Relaxed structures: Si0.78125Ge0.1875Sn0.03125/Si0.90625Sn0.09375 on Si(001)

Each layer is strained to the substrate's lattice, and an alloy is one quasirandom cell.

A superlattice of the two layers (Ge9Si82Sn5), relaxed in r2SCAN:
96
Lattice="7.682 0 0 0 7.682 0 0 0 33.4861" pbc="T T T"
Si 3.729 3.845 0.564
Si 0.113 3.859 0.593
Si 3.843 0.007 0.656
Si 7.678 7.678 0.694
Si 1.933 7.673 2.043
Si 5.747 0.017 2.054
Sn 5.754 3.83 2.054
Si 1.929 3.857 2.054
Si 1.928 1.912 3.4
Si 5.752 1.805 3.526
Si 1.934 5.776 3.451
Ge 5.747 5.88 3.57
Ge 0.029 1.867 4.853
Ge 3.81 1.896 4.884
Si 0.049 5.808 4.866
Si 3.79 5.783 4.912
Ge 0.032 3.866 6.245
Si 3.81 3.858 6.263
Si 0.025 7.653 6.293
Si 3.818 7.661 6.308
Si 1.94 3.848 7.676
Ge 5.741 3.85 7.672
Si 1.917 7.675 7.653
Si 5.767 7.669 7.651
Si 1.899 1.896 8.997
Si 5.783 1.889 9.043
Si 1.924 5.788 9.025
Si 5.758 5.79 9.075
Si 0.027 1.893 10.402
Ge 3.815 1.887 10.414
Si 0.025 5.786 10.406
Si 3.816 5.793 10.416
Si 0.121 3.841 11.704
Si 3.722 3.868 11.731
Si 0.012 7.678 11.823
Si 3.83 7.653 11.859
Si 5.77 0.004 13.2
Si 1.914 3.849 13.199
Sn 5.77 3.832 13.181
Si 1.912 7.668 13.226
Si 1.918 1.919 14.564
Si 1.91 5.755 14.614
Si 5.764 1.807 14.653
Ge 5.772 5.868 14.718
Ge 0.015 1.898 16.019
Ge 3.826 1.898 16.012
Si 3.799 5.77 16.034
Si 0.044 5.77 16.059
Si 0 3.849 17.415
Si 3.843 3.856 17.399
Si 0.018 7.66 17.437
Si 3.824 7.653 17.42
Si 1.929 0 18.768
Si 1.928 3.831 18.77
Si 5.755 3.847 18.785
Si 5.755 7.663 18.785
Si 1.938 1.896 20.125
Si 5.747 1.914 20.149
Si 1.922 5.776 20.102
Si 5.759 5.755 20.185
Si 0.022 1.892 21.469
Si 3.822 1.894 21.535
Si 0.049 5.774 21.501
Si 3.79 5.773 21.508
Si 0.14 3.815 22.783
Si 3.697 3.847 22.835
Si 0.03 0.01 22.888
Si 3.817 7.658 22.937
Sn 5.782 3.918 24.224
Si 5.789 7.616 24.228
Si 1.899 0.022 24.337
Si 1.892 3.811 24.327
Si 1.81 5.758 25.649
Si 5.895 5.886 25.746
Si 1.912 1.919 25.779
Sn 5.746 1.819 25.893
Si 0.035 5.79 27.181
Sn 3.829 5.782 27.18
Si 0.135 1.918 27.304
Si 3.687 1.913 27.324
Si 0.024 3.874 28.602
Si 0.044 7.671 28.624
Si 3.801 0.089 28.74
Si 3.814 3.765 28.719
Si 5.788 0.028 30.007
Si 5.787 3.825 30.005
Si 1.891 3.86 30.054
Si 1.893 7.675 30.05
Si 1.885 1.907 31.386
Si 5.795 1.928 31.413
Si 1.913 5.787 31.405
Si 5.764 5.766 31.366
Si 3.819 1.909 32.729
Si 3.835 5.785 32.742
Si 0.02 1.908 32.795
Si 0.002 5.788 32.758
